Relaxed structures from a DFT study of interstitial C at the Σ3 (111)[1-10] symmetric tilt grain boundary in CsCl-type RuAl

They can include metastable forms and reference structures, such as a clean host or a free molecule. Learned potentials proposed many of the starting structures, and made any amorphous part.

A periodic cell (Al56CRu56), relaxed in r2SCAN with the first 20 atoms held:
113
Lattice="8.4373 0 0 4.2186 7.3069 0 0 0 24.9677" pbc="T T T"
Al 4.219 1.218 0
Al 8.437 1.218 0
Al 6.328 4.871 0
Al 10.547 4.871 0
Ru 2.109 0 1.16
Ru 6.328 0 1.16
Ru 4.219 3.653 1.16
Ru 8.437 3.653 1.16
Al 2.109 2.436 1.958
Al 6.328 2.436 1.958
Al 4.219 6.089 1.958
Al 8.437 6.089 1.958
Al 2.109 2.436 23.01
Al 6.328 2.436 23.01
Al 4.219 6.089 23.01
Al 8.437 6.089 23.01
Ru 2.109 0 23.808
Ru 6.328 0 23.808
Ru 4.219 3.653 23.808
Ru 8.437 3.653 23.808
Ru 4.221 1.219 2.61
Ru 8.44 1.219 2.611
Ru 6.331 4.873 2.611
Ru 10.549 4.872 2.61
Al 2.115 0.002 3.746
Al 6.335 0.003 3.736
Al 4.226 3.657 3.74
Al 8.443 3.656 3.746
Ru 2.117 2.439 4.479
Ru 6.337 2.44 4.481
Ru 4.227 6.093 4.481
Ru 8.445 6.093 4.479
Al 4.226 1.223 5.338
Al 8.449 1.224 5.345
Al 6.339 4.877 5.347
Al 10.555 4.875 5.338
Ru 2.12 0.007 6.234
Ru 6.34 0.008 6.212
Ru 4.231 3.661 6.222
Ru 8.448 3.66 6.234
Al 2.12 2.444 7.097
Al 6.342 2.445 7.104
Al 4.233 6.099 7.104
Al 8.45 6.098 7.098
Ru 4.23 1.23 7.951
Ru 8.454 1.229 7.967
Ru 6.343 4.882 7.966
Ru 10.561 4.878 7.95
Al 2.125 0.011 8.742
Al 6.342 0.011 8.681
Al 4.236 3.666 8.71
Al 8.453 3.665 8.743
Ru 6.343 2.433 9.826
Ru 2.137 2.453 9.787
Ru 4.222 6.106 9.826
Ru 8.477 6.113 9.794
Al 4.212 1.232 10.484
Al 8.501 1.257 10.506
Al 6.367 4.896 10.479
Al 10.554 4.86 10.484
Ru 6.369 0.025 11.229
Ru 4.262 3.681 11.283
Ru 8.438 3.688 11.352
Ru 6.355 7.294 11.351
Al 2.182 2.482 12.39
Al 8.579 6.176 12.416
Al 6.364 2.376 12.459
Al 4.183 6.157 12.46
Al 6.465 4.951 13.539
Ru 6.376 0.031 13.606
Ru 4.249 3.674 13.632
Ru 2.16 0.112 13.674
Ru 8.558 3.644 13.675
Al 8.416 1.207 14.431
Al 4.311 1.237 14.453
Al 10.607 4.946 14.454
Ru 2.099 2.432 15.078
Ru 8.388 6.064 15.062
Ru 6.373 2.602 15.151
Ru 4.383 6.049 15.15
C 5.474 4.381 15.264
Al 10.54 7.306 16.182
Al 2.137 0.039 16.264
Al 3.994 3.526 16.327
Al 8.482 3.663 16.264
Ru 4.233 1.188 16.986
Ru 8.42 1.211 16.952
Ru 6.276 4.844 16.972
Ru 10.527 4.901 16.986
Al 2.078 2.419 17.889
Al 6.325 2.411 17.897
Al 4.195 6.102 17.898
Al 8.429 6.086 17.857
Ru 8.41 3.661 18.727
Ru 6.32 7.28 18.727
Ru 10.537 7.302 18.715
Ru 4.215 3.652 18.753
Al 4.208 1.21 19.622
Al 8.427 1.212 19.612
Al 10.535 4.866 19.622
Al 6.316 4.865 19.66
Ru 2.098 2.428 20.486
Ru 6.318 2.429 20.493
Ru 4.208 6.084 20.493
Ru 8.43 6.084 20.488
Al 4.207 3.646 21.233
Al 8.432 3.647 21.22
Al 6.321 7.304 21.22
Al 10.538 7.301 21.215
Ru 4.216 1.214 22.362
Ru 8.437 1.216 22.361
Ru 6.327 4.869 22.366
Ru 10.543 4.869 22.362

A periodic cell (Al56CRu56), relaxed in r2SCAN with the first 20 atoms held:
113
Lattice="8.4373 0 0 4.2186 7.3069 0 0 0 24.9677" pbc="T T T"
Al 4.219 1.218 0
Al 8.437 1.218 0
Al 6.328 4.871 0
Al 10.547 4.871 0
Ru 2.109 0 1.16
Ru 6.328 0 1.16
Ru 4.219 3.653 1.16
Ru 8.437 3.653 1.16
Al 2.109 2.436 1.958
Al 6.328 2.436 1.958
Al 4.219 6.089 1.958
Al 8.437 6.089 1.958
Al 2.109 2.436 23.01
Al 6.328 2.436 23.01
Al 4.219 6.089 23.01
Al 8.437 6.089 23.01
Ru 2.109 0 23.808
Ru 6.328 0 23.808
Ru 4.219 3.653 23.808
Ru 8.437 3.653 23.808
Ru 4.22 1.222 2.609
Ru 8.435 1.222 2.609
Ru 6.328 4.874 2.611
Ru 10.547 4.877 2.604
Al 2.11 0.007 3.734
Al 6.328 0.012 3.738
Al 4.221 3.664 3.738
Al 8.435 3.664 3.738
Ru 2.11 2.445 4.458
Ru 6.329 2.447 4.479
Ru 4.219 6.104 4.474
Ru 8.438 6.104 4.474
Al 4.22 1.234 5.34
Al 8.437 1.234 5.34
Al 6.328 4.891 5.33
Al 10.547 4.886 5.302
Ru 2.11 0.017 6.212
Ru 6.328 0.018 6.221
Ru 4.225 3.678 6.22
Ru 8.431 3.677 6.22
Al 2.11 2.458 7.012
Al 6.328 2.459 7.098
Al 4.224 6.125 7.091
Al 8.432 6.125 7.091
Ru 6.328 4.893 7.942
Ru 10.547 4.892 7.889
Ru 4.218 1.258 7.96
Ru 8.439 1.258 7.961
Al 6.329 0.055 8.735
Al 4.242 3.7 8.73
Al 8.414 3.701 8.73
Al 6.329 7.301 8.716
Ru 2.109 2.421 9.626
Ru 6.329 2.512 9.848
Ru 4.258 6.125 9.767
Ru 8.399 6.125 9.767
Al 10.547 5.157 10.321
Al 4.223 1.222 10.504
Al 8.433 1.222 10.505
Al 6.328 4.892 10.502
C 2.11 3.455 11.274
Ru 6.329 7.295 11.34
Ru 6.329 0.075 11.386
Ru 4.037 3.651 11.363
Ru 8.621 3.651 11.363
Al 4.208 6.104 12.434
Al 8.448 6.104 12.434
Al 6.329 2.458 12.463
Al 2.11 2.196 12.795
Ru 4.267 3.639 13.704
Ru 8.389 3.64 13.704
Ru 6.327 7.188 13.705
Ru 10.546 7.272 13.72
Al 4.187 1.189 14.489
Al 8.467 1.189 14.488
Al 6.327 4.806 14.511
Al 10.547 4.793 14.497
Ru 6.327 2.354 15.132
Ru 4.197 6.051 15.123
Ru 8.458 6.051 15.122
Ru 2.108 2.4 15.26
Al 4.224 3.618 16.27
Al 8.43 3.618 16.27
Al 6.328 7.268 16.273
Al 10.546 7.266 16.291
Ru 4.219 1.182 17.02
Ru 8.437 1.182 17.02
Ru 6.327 4.839 17.01
Ru 10.546 4.839 17.025
Al 2.109 2.405 17.907
Al 6.328 2.404 17.871
Al 4.217 6.059 17.872
Al 8.438 6.059 17.872
Ru 4.222 3.628 18.753
Ru 8.433 3.628 18.753
Ru 6.327 7.275 18.754
Ru 10.546 7.281 18.762
Al 4.216 1.196 19.635
Al 8.439 1.195 19.635
Al 6.328 4.847 19.632
Al 10.547 4.846 19.635
Ru 2.109 2.416 20.5
Ru 6.327 2.414 20.493
Ru 4.218 6.069 20.493
Ru 8.438 6.069 20.493
Al 4.219 3.637 21.232
Al 8.436 3.637 21.232
Al 6.328 7.289 21.233
Al 10.547 7.289 21.237
Ru 4.22 1.21 22.361
Ru 8.436 1.21 22.361
Ru 6.328 4.864 22.358
Ru 10.546 4.865 22.361

A periodic cell (Al56CRu56), relaxed in r2SCAN with the first 20 atoms held:
113
Lattice="8.4373 0 0 4.2186 7.3069 0 0 0 24.9677" pbc="T T T"
Al 4.219 1.218 0
Al 8.437 1.218 0
Al 6.328 4.871 0
Al 10.547 4.871 0
Ru 2.109 0 1.16
Ru 6.328 0 1.16
Ru 4.219 3.653 1.16
Ru 8.437 3.653 1.16
Al 2.109 2.436 1.958
Al 6.328 2.436 1.958
Al 4.219 6.089 1.958
Al 8.437 6.089 1.958
Al 2.109 2.436 23.01
Al 6.328 2.436 23.01
Al 4.219 6.089 23.01
Al 8.437 6.089 23.01
Ru 2.109 0 23.808
Ru 6.328 0 23.808
Ru 4.219 3.653 23.808
Ru 8.437 3.653 23.808
Ru 4.219 1.216 2.612
Ru 8.437 1.217 2.611
Ru 6.329 4.871 2.613
Ru 10.546 4.871 2.612
Al 4.218 3.651 3.74
Al 8.437 3.652 3.742
Al 6.328 7.305 3.742
Al 10.547 7.305 3.744
Ru 2.108 2.434 4.483
Ru 6.328 2.436 4.48
Ru 4.22 6.086 4.481
Ru 8.437 6.087 4.484
Al 4.22 1.216 5.344
Al 8.436 1.216 5.34
Al 10.546 4.872 5.343
Al 6.329 4.871 5.356
Ru 2.108 0.003 6.227
Ru 6.328 0 6.228
Ru 4.217 3.652 6.223
Ru 8.44 3.651 6.228
Al 2.113 2.437 7.109
Al 6.327 2.44 7.1
Al 4.222 6.088 7.101
Al 8.43 6.086 7.107
Ru 4.222 1.211 7.963
Ru 8.438 1.22 7.955
Ru 6.327 4.871 7.977
Ru 10.541 4.879 7.962
Al 6.333 0.005 8.724
Al 4.2 3.645 8.697
Al 8.437 3.663 8.721
Al 6.335 7.303 8.72
Ru 2.09 2.423 9.834
Ru 6.347 2.443 9.794
Ru 4.234 6.104 9.795
Ru 8.446 6.095 9.841
Al 4.237 1.238 10.493
Al 8.425 1.212 10.501
Al 10.572 4.876 10.491
Al 6.389 4.905 10.556
Ru 4.294 3.699 11.208
Ru 6.335 0.003 11.312
Ru 2.122 0.054 11.315
Ru 8.493 3.638 11.316
Al 6.403 2.385 12.484
Al 2.3 2.548 12.484
C 5.624 4.47 12.484
Al 8.473 6.112 12.483
Al 4.21 6.183 12.484
Ru 6.332 0.004 13.657
Ru 2.121 0.053 13.653
Ru 8.491 3.638 13.652
Ru 4.293 3.699 13.759
Al 6.388 4.904 14.411
Al 4.234 1.239 14.475
Al 8.424 1.212 14.468
Al 10.572 4.875 14.476
Ru 2.088 2.424 15.135
Ru 8.445 6.096 15.126
Ru 6.345 2.442 15.174
Ru 4.233 6.104 15.172
Al 6.333 0.005 16.245
Al 8.435 3.663 16.247
Al 6.334 7.304 16.248
Al 4.199 3.645 16.27
Ru 4.222 1.211 17.006
Ru 8.437 1.22 17.013
Ru 6.325 4.872 16.99
Ru 10.54 4.88 17.006
Al 2.112 2.438 17.859
Al 6.327 2.44 17.868
Al 4.22 6.088 17.867
Al 8.428 6.086 17.861
Ru 2.107 0.003 18.741
Ru 6.326 -0.001 18.74
Ru 4.216 3.653 18.745
Ru 8.439 3.651 18.74
Al 4.219 1.216 19.624
Al 8.434 1.216 19.628
Al 6.329 4.871 19.612
Al 10.546 4.872 19.625
Ru 2.107 2.434 20.485
Ru 6.327 2.436 20.488
Ru 4.22 6.086 20.487
Ru 8.437 6.087 20.484
Al 4.217 3.651 21.228
Al 8.436 3.652 21.226
Al 6.328 7.305 21.226
Al 10.547 7.305 21.224
Ru 4.219 1.216 22.356
Ru 8.437 1.217 22.358
Ru 6.329 4.871 22.355
Ru 10.546 4.871 22.356

A periodic cell (Al56CRu56), relaxed in r2SCAN with the first 20 atoms held:
113
Lattice="8.4373 0 0 4.2186 7.3069 0 0 0 24.9677" pbc="T T T"
Al 4.219 1.218 0
Al 8.437 1.218 0
Al 6.328 4.871 0
Al 10.547 4.871 0
Ru 2.109 0 1.16
Ru 6.328 0 1.16
Ru 4.219 3.653 1.16
Ru 8.437 3.653 1.16
Al 2.109 2.436 1.958
Al 6.328 2.436 1.958
Al 4.219 6.089 1.958
Al 8.437 6.089 1.958
Al 2.109 2.436 23.01
Al 6.328 2.436 23.01
Al 4.219 6.089 23.01
Al 8.437 6.089 23.01
Ru 2.109 0 23.808
Ru 6.328 0 23.808
Ru 4.219 3.653 23.808
Ru 8.437 3.653 23.808
Ru 4.224 1.214 2.598
Ru 8.439 1.212 2.606
Ru 6.33 4.869 2.609
Ru 10.552 4.871 2.605
Al 4.227 3.652 3.744
Al 8.439 3.652 3.738
Al 6.333 7.299 3.743
Al 10.56 7.298 3.755
Ru 2.11 2.434 4.454
Ru 6.341 2.425 4.478
Ru 4.233 6.081 4.482
Ru 8.452 6.082 4.478
Al 4.227 1.213 5.267
Al 6.33 4.87 5.334
Al 8.445 1.21 5.36
Al 10.557 4.868 5.359
Ru 2.122 0 6.232
Ru 4.226 3.643 6.232
Ru 8.434 3.656 6.225
Ru 10.565 7.297 6.262
Al 2.064 2.464 6.975
Al 6.375 2.457 7.087
Al 8.444 6.039 7.087
Al 4.204 6.099 7.113
Ru 4.295 1.176 7.867
Ru 8.443 1.248 8.036
Ru 6.312 4.882 7.955
Ru 10.526 4.855 8.035
Al 8.362 3.701 8.727
Al 4.253 3.751 8.735
Al 6.264 7.231 8.735
Al 10.567 7.298 8.803
C 3.021 1.911 8.898
Ru 6.257 2.486 9.843
Ru 4.178 6.116 9.845
Ru 8.361 6.13 9.843
Ru 1.866 2.58 10.12
Al 6.231 4.929 10.514
Al 4.183 1.241 10.636
Al 8.287 1.203 10.604
Al 10.486 5.013 10.603
Ru 6.249 0.048 11.424
Ru 2.03 0.073 11.363
Ru 4.117 3.689 11.364
Ru 8.29 3.741 11.354
Al 6.256 2.469 12.495
Al 4.156 6.13 12.488
Al 8.376 6.14 12.495
Al 2.041 2.478 12.665
Ru 2.069 0.003 13.683
Ru 6.29 0.023 13.748
Ru 4.197 3.688 13.683
Ru 8.373 3.691 13.675
Al 4.163 1.25 14.484
Al 8.433 1.254 14.481
Al 6.294 4.892 14.479
Al 10.513 4.858 14.48
Ru 6.307 2.433 15.123
Ru 4.176 6.114 15.121
Ru 8.43 6.109 15.124
Ru 2.088 2.449 15.201
Al 2.092 0.009 16.262
Al 6.31 0.012 16.299
Al 4.204 3.666 16.262
Al 8.419 3.665 16.263
Ru 4.202 1.229 17.011
Ru 8.42 1.227 17.011
Ru 6.311 4.882 16.994
Ru 10.531 4.883 17.01
Al 2.094 2.445 17.884
Al 6.313 2.446 17.868
Al 4.204 6.098 17.869
Al 8.421 6.098 17.869
Ru 2.096 0.006 18.747
Ru 4.207 3.662 18.747
Ru 8.422 3.662 18.747
Ru 6.314 0.008 18.761
Al 4.205 1.224 19.63
Al 8.427 1.224 19.629
Al 6.316 4.877 19.622
Al 10.535 4.875 19.629
Ru 2.099 2.44 20.494
Ru 6.318 2.44 20.49
Ru 4.209 6.093 20.491
Ru 8.427 6.093 20.491
Al 2.101 0.002 21.228
Al 6.32 0.003 21.235
Al 4.211 3.657 21.228
Al 8.428 3.657 21.229
Ru 4.215 1.219 22.36
Ru 8.433 1.219 22.36
Ru 6.324 4.873 22.359
Ru 10.543 4.873 22.36

A periodic cell (Al56CRu56), relaxed in r2SCAN with the first 20 atoms held:
113
Lattice="8.4373 0 0 4.2186 7.3069 0 0 0 24.9677" pbc="T T T"
Al 4.219 1.218 0
Al 8.437 1.218 0
Al 6.328 4.871 0
Al 10.547 4.871 0
Ru 2.109 0 1.16
Ru 6.328 0 1.16
Ru 4.219 3.653 1.16
Ru 8.437 3.653 1.16
Al 2.109 2.436 1.958
Al 6.328 2.436 1.958
Al 4.219 6.089 1.958
Al 8.437 6.089 1.958
Al 2.109 2.436 23.01
Al 6.328 2.436 23.01
Al 4.219 6.089 23.01
Al 8.437 6.089 23.01
Ru 2.109 0 23.808
Ru 6.328 0 23.808
Ru 4.219 3.653 23.808
Ru 8.437 3.653 23.808
Ru 4.219 1.217 2.61
Ru 8.437 1.216 2.612
Ru 6.328 4.871 2.613
Ru 10.548 4.871 2.612
Al 4.22 3.652 3.742
Al 8.439 3.651 3.74
Al 6.329 7.304 3.742
Al 10.547 7.305 3.744
Ru 2.112 2.433 4.483
Ru 6.33 2.436 4.48
Ru 4.22 6.087 4.484
Ru 8.437 6.086 4.481
Al 4.223 1.216 5.34
Al 8.438 1.216 5.344
Al 10.548 4.871 5.343
Al 6.328 4.871 5.356
Ru 2.113 0.002 6.227
Ru 4.218 3.65 6.228
Ru 8.441 3.652 6.223
Ru 10.549 7.306 6.228
Al 2.108 2.437 7.109
Al 6.331 2.439 7.1
Al 4.229 6.085 7.107
Al 8.437 6.087 7.101
Ru 4.22 1.219 7.955
Ru 8.436 1.21 7.963
Ru 6.332 4.871 7.978
Ru 10.555 4.879 7.962
Al 6.325 0.004 8.723
Al 8.459 3.643 8.697
Al 4.223 3.662 8.721
Al 6.324 7.303 8.72
Ru 2.134 2.422 9.833
Ru 6.313 2.441 9.794
Ru 4.213 6.095 9.842
Ru 8.425 6.103 9.795
Al 4.234 1.211 10.501
Al 8.424 1.238 10.493
Al 10.523 4.875 10.492
Al 6.27 4.904 10.556
Ru 8.364 3.698 11.208
Ru 6.326 0.003 11.311
Ru 2.1 0.053 11.316
Ru 4.167 3.637 11.316
Al 6.255 2.384 12.485
Al 1.919 2.548 12.483
C 7.037 4.465 12.484
Al 4.185 6.111 12.485
Al 8.448 6.181 12.483
Ru 6.323 0.002 13.656
Ru 2.098 0.054 13.654
Ru 4.164 3.636 13.652
Ru 8.364 3.697 13.76
Al 6.269 4.904 14.411
Al 4.233 1.211 14.467
Al 8.421 1.238 14.475
Al 10.522 4.875 14.477
Ru 2.131 2.421 15.134
Ru 4.212 6.094 15.127
Ru 6.311 2.442 15.174
Ru 8.423 6.104 15.173
Al 6.324 0.004 16.244
Al 4.221 3.663 16.247
Al 6.323 7.303 16.249
Al 8.457 3.644 16.271
Ru 4.219 1.219 17.013
Ru 8.435 1.211 17.005
Ru 6.331 4.871 16.991
Ru 10.553 4.879 17.006
Al 2.107 2.437 17.859
Al 6.33 2.439 17.868
Al 4.228 6.086 17.861
Al 8.436 6.087 17.867
Ru 2.112 0.002 18.741
Ru 4.217 3.65 18.74
Ru 8.44 3.652 18.745
Ru 10.548 7.306 18.739
Al 4.221 1.216 19.628
Al 8.437 1.216 19.624
Al 6.328 4.871 19.612
Al 10.547 4.871 19.625
Ru 2.111 2.433 20.485
Ru 6.329 2.436 20.488
Ru 4.22 6.087 20.484
Ru 8.437 6.086 20.487
Al 4.22 3.652 21.226
Al 8.438 3.651 21.228
Al 6.328 7.304 21.226
Al 10.547 7.305 21.224
Ru 4.219 1.217 22.358
Ru 8.437 1.216 22.356
Ru 6.328 4.871 22.355
Ru 10.548 4.871 22.356

A periodic cell (Al56CRu56), relaxed in r2SCAN with the first 20 atoms held:
113
Lattice="8.4373 0 0 4.2186 7.3069 0 0 0 24.9677" pbc="T T T"
Al 4.219 1.218 0
Al 8.437 1.218 0
Al 6.328 4.871 0
Al 10.547 4.871 0
Ru 2.109 0 1.16
Ru 6.328 0 1.16
Ru 4.219 3.653 1.16
Ru 8.437 3.653 1.16
Al 2.109 2.436 1.958
Al 6.328 2.436 1.958
Al 4.219 6.089 1.958
Al 8.437 6.089 1.958
Al 2.109 2.436 23.01
Al 6.328 2.436 23.01
Al 4.219 6.089 23.01
Al 8.437 6.089 23.01
Ru 2.109 0 23.808
Ru 6.328 0 23.808
Ru 4.219 3.653 23.808
Ru 8.437 3.653 23.808
Ru 4.223 1.214 2.605
Ru 8.44 1.212 2.609
Ru 6.331 4.868 2.61
Ru 10.551 4.869 2.609
Al 4.23 3.647 3.738
Al 8.445 3.646 3.735
Al 6.337 7.296 3.737
Al 10.558 7.297 3.738
Ru 2.118 2.428 4.459
Ru 6.342 2.425 4.474
Ru 4.231 6.079 4.479
Ru 8.452 6.078 4.473
Al 4.232 1.208 5.302
Al 8.452 1.205 5.34
Al 6.347 4.858 5.33
Al 10.562 4.861 5.341
Ru 4.243 3.645 6.221
Ru 8.452 3.642 6.212
Ru 6.346 7.288 6.22
Ru 10.562 7.295 6.221
Al 2.128 2.424 7.014
Al 6.361 2.421 7.091
Al 4.239 6.076 7.098
Al 8.465 6.065 7.091
Ru 4.236 1.207 7.888
Ru 6.346 4.86 7.942
Ru 8.471 1.199 7.96
Ru 10.579 4.851 7.961
Al 4.268 3.65 8.73
Al 8.43 3.658 8.718
Al 6.355 7.264 8.729
Al 10.593 7.281 8.735
Ru 2.093 2.444 9.628
Ru 6.376 2.45 9.765
Ru 4.285 6.05 9.849
Ru 8.448 6.039 9.768
Al 4.466 1.075 10.321
Al 8.438 1.213 10.504
Al 6.347 4.859 10.501
Al 10.552 4.872 10.504
C 2.993 1.925 11.276
Ru 8.428 3.66 11.341
Ru 2.199 0.158 11.361
Ru 4.125 3.496 11.364
Ru 10.613 7.268 11.386
Al 6.335 2.423 12.433
Al 8.456 6.094 12.437
Al 4.241 6.082 12.463
Al 1.906 2.559 12.796
Ru 6.302 0.018 13.721
Ru 4.236 3.704 13.705
Ru 8.337 3.712 13.706
Ru 6.297 7.274 13.703
Al 4.155 1.256 14.498
Al 8.433 1.258 14.49
Al 6.277 4.907 14.512
Al 10.51 4.858 14.49
Ru 6.288 2.437 15.121
Ru 4.152 6.129 15.133
Ru 8.421 6.127 15.125
Ru 2.083 2.454 15.261
Al 2.078 0.013 16.27
Al 6.296 0.023 16.291
Al 4.194 3.679 16.271
Al 8.407 3.675 16.274
Ru 4.193 1.236 17.025
Ru 8.409 1.238 17.02
Ru 6.303 4.889 17.011
Ru 10.519 4.892 17.021
Al 2.086 2.453 17.908
Al 6.304 2.451 17.872
Al 4.195 6.107 17.87
Al 8.414 6.107 17.872
Ru 2.089 0.01 18.753
Ru 6.309 0.013 18.762
Ru 4.202 3.67 18.753
Ru 8.413 3.67 18.755
Al 4.201 1.229 19.635
Al 8.422 1.23 19.635
Al 6.311 4.883 19.632
Al 10.53 4.879 19.636
Ru 2.095 2.444 20.5
Ru 6.314 2.444 20.493
Ru 4.204 6.098 20.493
Ru 8.423 6.098 20.493
Al 2.098 0.006 21.232
Al 6.316 0.007 21.237
Al 4.208 3.66 21.232
Al 8.425 3.66 21.234
Ru 4.215 1.22 22.361
Ru 8.431 1.22 22.361
Ru 6.323 4.874 22.359
Ru 10.542 4.875 22.361

A slab (Al56CRu56, net moment 4.7 μB), relaxed in r2SCAN with the first 20 atoms held:
113
Lattice="8.4373 0 0 4.2186 7.3069 0 0 0 36.33" pbc="T T F"
Al 2.105 2.441 15.773
Al 6.323 2.441 15.773
Al 4.214 6.095 15.773
Al 8.433 6.095 15.773
Ru 2.105 0.006 16.574
Ru 6.323 0.006 16.574
Ru 4.214 3.659 16.574
Ru 8.433 3.659 16.574
Al 4.214 1.224 17.731
Al 8.433 1.224 17.731
Al 6.323 4.877 17.731
Al 10.542 4.877 17.731
Ru 2.105 0.006 18.892
Ru 6.323 0.006 18.892
Ru 4.214 3.659 18.892
Ru 8.433 3.659 18.892
Al 2.105 2.441 19.678
Al 6.323 2.441 19.678
Al 4.214 6.095 19.678
Al 8.433 6.095 19.678
C 6.288 3.316 6.234
Ru 8.152 3.618 6.336
Ru 4.43 3.627 6.37
Ru 2.096 0.202 6.472
Ru 10.628 7.192 6.503
Al 10.485 4.755 7.184
Al 4.274 1.216 7.251
Al 8.408 1.294 7.261
Al 6.311 5.1 7.297
Ru 2.126 2.385 7.941
Ru 4.12 6.137 7.891
Ru 6.311 2.404 8.046
Ru 8.467 6.116 7.951
Al 4.207 3.673 8.909
Al 8.431 3.669 8.895
Al 6.297 0.011 9.004
Al 6.318 7.294 8.968
Ru 10.538 4.861 9.745
Ru 4.203 1.241 9.789
Ru 8.427 1.234 9.78
Ru 6.311 4.875 9.788
Al 2.095 2.447 10.619
Al 4.195 6.098 10.602
Al 8.437 6.097 10.605
Al 6.319 2.441 10.669
Ru 6.319 0.004 11.497
Ru 4.207 3.666 11.467
Ru 8.431 3.666 11.463
Ru 6.317 7.304 11.481
Al 4.209 1.227 12.393
Al 8.43 1.23 12.389
Al 6.321 4.874 12.403
Al 10.537 4.877 12.375
Ru 2.102 2.443 13.24
Ru 4.209 6.097 13.238
Ru 8.43 6.097 13.239
Ru 6.32 2.442 13.252
Al 2.102 0.006 13.98
Al 6.321 0.003 13.987
Al 4.209 3.663 13.974
Al 8.432 3.662 13.971
Ru 4.211 1.226 15.108
Ru 8.433 1.226 15.108
Ru 6.322 4.878 15.11
Ru 10.541 4.877 15.106
Ru 4.214 1.224 20.355
Ru 8.433 1.224 20.355
Ru 6.324 4.877 20.354
Ru 10.542 4.877 20.355
Al 2.105 0.005 21.484
Al 6.323 0.005 21.483
Al 4.214 3.659 21.484
Al 8.432 3.659 21.484
Ru 2.105 2.441 22.214
Ru 6.323 2.441 22.214
Ru 4.214 6.095 22.214
Ru 8.433 6.095 22.214
Al 4.214 1.224 23.081
Al 8.433 1.224 23.08
Al 6.323 4.877 23.08
Al 10.542 4.877 23.081
Ru 2.105 0.006 23.98
Ru 6.323 0.006 23.98
Ru 4.214 3.659 23.98
Ru 8.433 3.659 23.98
Al 2.105 2.441 24.809
Al 6.323 2.441 24.809
Al 4.214 6.094 24.809
Al 8.433 6.094 24.809
Ru 4.214 1.222 25.696
Ru 8.433 1.222 25.696
Ru 6.323 4.876 25.696
Ru 10.542 4.876 25.696
Al 2.105 0.004 26.571
Al 6.323 0.004 26.571
Al 4.214 3.658 26.571
Al 8.433 3.658 26.571
Ru 2.105 2.439 27.387
Ru 6.323 2.439 27.387
Ru 4.214 6.093 27.387
Ru 8.433 6.093 27.387
Al 4.214 1.222 28.251
Al 8.433 1.222 28.251
Al 6.323 4.876 28.251
Al 10.542 4.876 28.251
Ru 2.105 0.004 29.178
Ru 6.323 0.004 29.177
Ru 4.214 3.658 29.177
Ru 8.433 3.658 29.178
Al 2.105 2.438 29.837
Al 6.323 2.438 29.837
Al 4.214 6.092 29.837
Al 8.433 6.092 29.837

A slab (Al56CRu56, net moment 5.6 μB), relaxed in r2SCAN with the first 20 atoms held:
113
Lattice="8.4373 0 0 4.2186 7.3069 0 0 0 36.33" pbc="T T F"
Al 2.105 2.441 15.773
Al 6.323 2.441 15.773
Al 4.214 6.095 15.773
Al 8.433 6.095 15.773
Ru 2.105 0.006 16.574
Ru 6.323 0.006 16.574
Ru 4.214 3.659 16.574
Ru 8.433 3.659 16.574
Al 4.214 1.224 17.731
Al 8.433 1.224 17.731
Al 6.323 4.877 17.731
Al 10.542 4.877 17.731
Ru 2.105 0.006 18.892
Ru 6.323 0.006 18.892
Ru 4.214 3.659 18.892
Ru 8.433 3.659 18.892
Al 2.105 2.441 19.678
Al 6.323 2.441 19.678
Al 4.214 6.095 19.678
Al 8.433 6.095 19.678
Ru 2.117 0.31 6.418
Ru 8.702 3.52 6.418
Ru 4.287 3.702 6.474
Ru 10.451 7.261 6.495
Al 6.772 5.137 6.626
Al 8.316 1.158 7.209
Al 4.256 1.331 7.237
Al 10.656 4.861 7.238
Ru 2.031 2.399 7.943
C 5.391 4.341 7.858
Ru 8.581 6.18 7.915
Ru 6.363 2.506 7.97
Ru 4.29 6.099 7.971
Al 8.444 3.701 8.927
Al 6.365 7.303 8.927
Al 6.391 0.046 8.984
Al 4.002 3.538 9.082
Ru 6.28 4.853 9.603
Ru 4.223 1.194 9.782
Ru 8.461 1.241 9.758
Ru 10.52 4.901 9.782
Al 6.332 2.437 10.623
Al 4.213 6.105 10.624
Al 8.417 6.087 10.611
Al 2.092 2.435 10.667
Ru 6.324 0.007 11.487
Ru 4.224 3.665 11.508
Ru 8.413 3.677 11.461
Ru 6.328 7.288 11.461
Al 4.211 1.223 12.394
Al 8.434 1.225 12.379
Al 6.325 4.879 12.366
Al 10.54 4.876 12.394
Ru 2.1 2.439 13.245
Ru 6.322 2.445 13.239
Ru 4.216 6.093 13.239
Ru 8.433 6.096 13.241
Al 2.104 0.003 13.971
Al 6.326 0.008 13.98
Al 4.213 3.659 13.994
Al 8.429 3.66 13.971
Ru 4.214 1.222 15.112
Ru 8.434 1.226 15.113
Ru 6.325 4.879 15.111
Ru 10.54 4.879 15.112
Ru 4.214 1.224 20.355
Ru 8.432 1.224 20.355
Ru 6.324 4.877 20.354
Ru 10.542 4.877 20.355
Al 2.104 0.005 21.484
Al 6.323 0.005 21.484
Al 4.214 3.659 21.483
Al 8.432 3.659 21.484
Ru 2.105 2.441 22.214
Ru 6.323 2.441 22.214
Ru 4.214 6.094 22.214
Ru 8.432 6.095 22.214
Al 4.214 1.223 23.08
Al 8.433 1.223 23.08
Al 6.323 4.877 23.08
Al 10.542 4.877 23.08
Ru 2.105 0.006 23.98
Ru 6.323 0.006 23.98
Ru 4.214 3.659 23.98
Ru 8.433 3.659 23.981
Al 2.105 2.441 24.809
Al 6.323 2.441 24.809
Al 4.214 6.094 24.809
Al 8.433 6.094 24.809
Ru 4.214 1.222 25.696
Ru 8.432 1.222 25.696
Ru 6.323 4.876 25.696
Ru 10.542 4.876 25.696
Al 2.104 0.004 26.571
Al 6.323 0.004 26.571
Al 4.214 3.658 26.571
Al 8.433 3.657 26.571
Ru 2.105 2.439 27.387
Ru 6.323 2.439 27.387
Ru 4.214 6.093 27.387
Ru 8.432 6.093 27.387
Al 4.214 1.222 28.251
Al 8.432 1.222 28.25
Al 6.323 4.875 28.251
Al 10.542 4.875 28.25
Ru 2.105 0.004 29.177
Ru 6.323 0.004 29.178
Ru 4.214 3.657 29.177
Ru 8.433 3.657 29.178
Al 2.105 2.438 29.837
Al 6.323 2.438 29.837
Al 4.214 6.091 29.837
Al 8.432 6.091 29.837
